Relaxed structures from a DFT study of CH3CCH adsorbed on Ru/Si-terminated CsCl-type RuSi(110)

They can include metastable forms and reference structures, such as a clean host or a free molecule. Learned potentials proposed many of the starting structures, and made any amorphous part.

A slab (C3H4Ru32Si32), relaxed in rev-vdW-DF2 with the first 32 atoms held:
71
Lattice="10.1525 0 0 -3.3842 9.5719 0 0 0 22.5" pbc="T T F"
Ru 0.846 1.196 6
Si 3.384 1.196 6
Ru 5.922 1.196 6
Si 8.46 1.196 6
Si 0 3.59 6
Ru 2.538 3.59 6
Si 5.076 3.59 6
Ru 7.614 3.59 6
Ru -0.846 5.982 6
Si 1.692 5.982 6
Ru 4.23 5.982 6
Si 6.768 5.982 6
Si -1.692 8.375 6
Ru 0.846 8.375 6
Si 3.384 8.375 6
Ru 5.922 8.375 6
Si 0 0 8.072
Ru 2.538 0 8.072
Si 5.076 0 8.072
Ru 7.614 0 8.072
Ru -0.846 2.393 8.072
Si 1.692 2.393 8.072
Ru 4.23 2.393 8.072
Si 6.768 2.393 8.072
Si -1.692 4.786 8.072
Ru 0.846 4.786 8.072
Si 3.384 4.786 8.072
Ru 5.922 4.786 8.072
Ru -2.538 7.179 8.072
Si 0 7.179 8.072
Ru 2.538 7.179 8.072
Si 5.076 7.179 8.072
Ru 0.848 1.192 10.089
Ru 5.913 1.204 10.09
Ru 2.543 3.589 10.089
Ru 7.597 3.595 10.113
Ru -0.857 5.997 10.112
Ru 4.252 5.969 10.135
Ru 0.836 8.381 10.09
Ru 5.943 8.359 10.136
Si 3.383 1.197 10.175
Si 8.459 1.197 10.171
Si 0.019 3.576 10.177
Si 5.068 3.57 10.18
Si 1.691 5.983 10.171
Si 6.77 5.981 10.165
Si -1.677 8.389 10.18
Si 3.36 8.393 10.178
Ru 2.535 0.011 12.128
Ru 7.613 0.036 12.12
Ru 4.218 2.391 12.128
Ru 9.304 2.369 12.121
Ru 0.869 4.796 12.121
Ru 2.503 7.168 12.12
Si -1.603 4.723 12.183
Ru 5.988 4.816 12.199
Ru 7.608 7.104 12.2
Si 4.963 7.26 12.219
Si 1.676 2.404 12.268
Si 6.764 2.407 12.301
Si 3.395 4.78 12.274
Si -0.015 7.179 12.301
Si -3.376 9.563 12.274
Si 1.705 9.563 12.274
C 6.105 6.453 13.682
C 7.242 5.641 13.78
H 5.612 6.802 14.602
H -1.424 4.549 14.934
C 7.857 5.202 15.081
H 7.112 4.646 15.673
H -1.966 6.084 15.652

A slab (C3H4Ru32Si32), relaxed in rev-vdW-DF2 with the first 32 atoms held:
71
Lattice="10.1525 0 0 -3.3842 9.5719 0 0 0 22.5" pbc="T T F"
Ru 0.846 1.196 6
Si 3.384 1.196 6
Ru 5.922 1.196 6
Si 8.46 1.196 6
Si 0 3.59 6
Ru 2.538 3.59 6
Si 5.076 3.59 6
Ru 7.614 3.59 6
Ru -0.846 5.982 6
Si 1.692 5.982 6
Ru 4.23 5.982 6
Si 6.768 5.982 6
Si -1.692 8.375 6
Ru 0.846 8.375 6
Si 3.384 8.375 6
Ru 5.922 8.375 6
Si 0 0 8.072
Ru 2.538 0 8.072
Si 5.076 0 8.072
Ru 7.614 0 8.072
Ru -0.846 2.393 8.072
Si 1.692 2.393 8.072
Ru 4.23 2.393 8.072
Si 6.768 2.393 8.072
Si -1.692 4.786 8.072
Ru 0.846 4.786 8.072
Si 3.384 4.786 8.072
Ru 5.922 4.786 8.072
Ru -2.538 7.179 8.072
Si 0 7.179 8.072
Ru 2.538 7.179 8.072
Si 5.076 7.179 8.072
Ru 0.823 1.212 10.065
Ru 5.912 1.186 10.1
Ru 2.543 3.588 10.073
Ru 7.611 3.59 10.085
Ru -0.84 5.992 10.094
Ru 4.235 5.978 10.074
Ru 5.928 8.369 10.072
Si 3.372 1.211 10.164
Si 8.461 1.202 10.175
Si -0.009 3.583 10.172
Si 5.085 3.59 10.169
Si 1.704 5.975 10.188
Si 6.772 5.975 10.171
Si -1.707 8.379 10.163
Ru 0.875 8.355 10.21
Si 3.396 8.367 10.185
Ru 2.435 0.071 12.093
Ru 4.233 2.417 12.116
Ru 9.276 2.41 12.13
Ru 0.856 4.745 12.088
Ru 5.933 4.781 12.123
Ru 7.605 7.171 12.117
Ru 4.272 9.56 12.091
Si 3.404 4.756 12.25
Ru 2.685 7.077 12.188
Si 10.12 0.006 12.274
Si 4.999 0.11 12.301
Si 1.676 2.417 12.271
Si 6.763 2.386 12.28
Si -1.688 4.795 12.275
Si -0.101 7.216 12.314
Si 5.121 7.175 12.264
C 1.921 8.5 13.741
C 1.109 7.349 13.784
H 2.573 8.747 14.589
H 0.776 5.415 14.73
C 1.035 6.454 14.996
H 1.988 6.444 15.547
H 0.242 6.816 15.675

A slab (C3H4Ru32Si32), relaxed in rev-vdW-DF2 with the first 32 atoms held:
71
Lattice="10.1525 0 0 -3.3842 9.5719 0 0 0 22.5" pbc="T T F"
Ru 0.846 1.196 6
Si 3.384 1.196 6
Ru 5.922 1.196 6
Si 8.46 1.196 6
Si 0 3.59 6
Ru 2.538 3.59 6
Si 5.076 3.59 6
Ru 7.614 3.59 6
Ru -0.846 5.982 6
Si 1.692 5.982 6
Ru 4.23 5.982 6
Si 6.768 5.982 6
Si -1.692 8.375 6
Ru 0.846 8.375 6
Si 3.384 8.375 6
Ru 5.922 8.375 6
Si 0 0 8.072
Ru 2.538 0 8.072
Si 5.076 0 8.072
Ru 7.614 0 8.072
Ru -0.846 2.393 8.072
Si 1.692 2.393 8.072
Ru 4.23 2.393 8.072
Si 6.768 2.393 8.072
Si -1.692 4.786 8.072
Ru 0.846 4.786 8.072
Si 3.384 4.786 8.072
Ru 5.922 4.786 8.072
Ru -2.538 7.179 8.072
Si 0 7.179 8.072
Ru 2.538 7.179 8.072
Si 5.076 7.179 8.072
Ru 5.938 1.179 10.07
Si 8.434 1.153 10.123
Ru 2.515 3.586 10.142
Ru 7.609 3.591 10.08
Ru -0.837 5.989 10.102
Ru 4.225 5.979 10.09
Ru 0.864 8.362 10.091
Ru 5.924 8.378 10.082
Ru 0.826 1.222 10.151
Si 3.407 1.176 10.173
Si -0.016 3.587 10.216
Si 5.087 3.593 10.157
Si 1.679 5.976 10.202
Si 6.758 5.996 10.182
Si -1.695 8.379 10.173
Si 3.381 8.362 10.184
Ru 7.636 0.002 12.112
Ru 4.329 2.392 12.094
Ru 5.903 4.794 12.125
Ru -2.549 7.234 12.129
Ru 2.55 7.151 12.135
Ru -0.816 9.524 12.118
Si 5.089 -0.001 12.237
Ru 9.185 2.466 12.196
Ru 0.715 4.744 12.216
Si 3.373 4.777 12.217
Si 8.367 4.882 12.175
Si 5.094 7.194 12.246
Si 0.024 0.088 12.296
Si 6.786 2.409 12.342
Si -0.003 7.121 12.326
Si 1.921 2.29 12.355
C 1.265 3.252 13.839
C -0.123 3.251 13.916
H 1.907 3.56 14.679
H 8.303 4.041 14.991
C -0.86 3.6 15.175
H 9.127 2.668 15.743
H -0.269 4.284 15.807

A slab (C3H4Ru32Si32), relaxed in rev-vdW-DF2 with the first 32 atoms held:
71
Lattice="10.1525 0 0 -3.3842 9.5719 0 0 0 22.5" pbc="T T F"
Ru 0.846 1.196 6
Si 3.384 1.196 6
Ru 5.922 1.196 6
Si 8.46 1.196 6
Si 0 3.59 6
Ru 2.538 3.59 6
Si 5.076 3.59 6
Ru 7.614 3.59 6
Ru -0.846 5.982 6
Si 1.692 5.982 6
Ru 4.23 5.982 6
Si 6.768 5.982 6
Si -1.692 8.375 6
Ru 0.846 8.375 6
Si 3.384 8.375 6
Ru 5.922 8.375 6
Si 0 0 8.072
Ru 2.538 0 8.072
Si 5.076 0 8.072
Ru 7.614 0 8.072
Ru -0.846 2.393 8.072
Si 1.692 2.393 8.072
Ru 4.23 2.393 8.072
Si 6.768 2.393 8.072
Si -1.692 4.786 8.072
Ru 0.846 4.786 8.072
Si 3.384 4.786 8.072
Ru 5.922 4.786 8.072
Ru -2.538 7.179 8.072
Si 0 7.179 8.072
Ru 2.538 7.179 8.072
Si 5.076 7.179 8.072
Ru 0.822 1.194 10.143
Ru 5.917 1.198 10.081
Ru 2.534 3.586 10.089
Ru 7.629 3.594 10.104
Ru -0.829 5.971 10.091
Ru 4.231 5.984 10.083
Si 3.358 8.331 10.116
Ru 0.86 8.358 10.069
Ru 5.903 8.399 10.146
Si 3.396 1.198 10.159
Si 8.449 1.194 10.215
Si -0.01 3.589 10.193
Si 5.07 3.601 10.182
Si 1.688 5.971 10.185
Si 6.766 5.987 10.174
Si -1.674 8.357 10.175
Ru 4.21 2.405 12.126
Ru 0.854 4.754 12.133
Ru 5.912 4.84 12.126
Ru -2.507 7.135 12.12
Ru 2.562 7.191 12.11
Ru -0.75 9.567 12.096
Ru 7.499 0.071 12.187
Ru 9.175 2.347 12.227
Si 1.682 2.387 12.2
Si 6.678 2.487 12.186
Si 3.4 4.807 12.245
Si 0.014 7.176 12.235
Si 5.093 0.022 12.349
Si 8.459 4.733 12.328
Si 5.102 7.261 12.296
Si -3.166 9.475 12.386
C 8.36 0.952 13.848
C 9.743 0.853 13.915
H 7.774 1.322 14.702
H 1.464 1.347 14.896
C 0.41 1.15 15.143
H 0.004 2.019 15.685
H 0.392 0.278 15.817

A slab (C3H4Ru32Si32), relaxed in rev-vdW-DF2 with the first 32 atoms held:
71
Lattice="10.1525 0 0 -3.3842 9.5719 0 0 0 22.5" pbc="T T F"
Ru 0.846 1.196 6
Si 3.384 1.196 6
Ru 5.922 1.196 6
Si 8.46 1.196 6
Si 0 3.59 6
Ru 2.538 3.59 6
Si 5.076 3.59 6
Ru 7.614 3.59 6
Ru -0.846 5.982 6
Si 1.692 5.982 6
Ru 4.23 5.982 6
Si 6.768 5.982 6
Si -1.692 8.375 6
Ru 0.846 8.375 6
Si 3.384 8.375 6
Ru 5.922 8.375 6
Si 0 0 8.072
Ru 2.538 0 8.072
Si 5.076 0 8.072
Ru 7.614 0 8.072
Ru -0.846 2.393 8.072
Si 1.692 2.393 8.072
Ru 4.23 2.393 8.072
Si 6.768 2.393 8.072
Si -1.692 4.786 8.072
Ru 0.846 4.786 8.072
Si 3.384 4.786 8.072
Ru 5.922 4.786 8.072
Ru -2.538 7.179 8.072
Si 0 7.179 8.072
Ru 2.538 7.179 8.072
Si 5.076 7.179 8.072
Ru 0.845 1.196 10.089
Ru 5.916 1.193 10.099
Ru 2.531 3.58 10.079
Ru 7.578 3.609 10.116
Ru -0.847 5.975 10.101
Ru 4.232 5.981 10.097
Ru 0.874 8.348 10.116
Ru 5.926 8.38 10.077
Si 3.38 1.196 10.177
Si 8.466 1.202 10.176
Si 0.001 3.587 10.177
Si 5.075 3.583 10.189
Si 1.686 5.981 10.191
Si 6.774 5.989 10.19
Si -1.689 8.382 10.173
Si 3.391 8.385 10.187
Ru 7.638 0.021 12.122
Ru 4.209 2.39 12.13
Ru 9.3 2.407 12.117
Ru 0.853 4.764 12.131
Ru -2.529 7.209 12.123
Ru -0.835 9.568 12.116
Si 3.35 4.742 12.185
Ru 5.872 4.841 12.194
Ru 2.611 7.159 12.181
Si 0.025 0.038 12.302
Si 1.66 2.346 12.307
Si 6.754 2.424 12.271
Si 8.446 4.793 12.259
Si 0.036 7.176 12.273
Si 5.128 7.251 12.301
Si 1.699 9.562 12.258
C 4.911 5.703 13.911
C 3.816 6.552 13.857
H 3.461 7.006 14.795
C 5.586 5.373 15.212
H 6.633 5.713 15.201
H 5.611 4.282 15.356
H 5.064 5.837 16.067
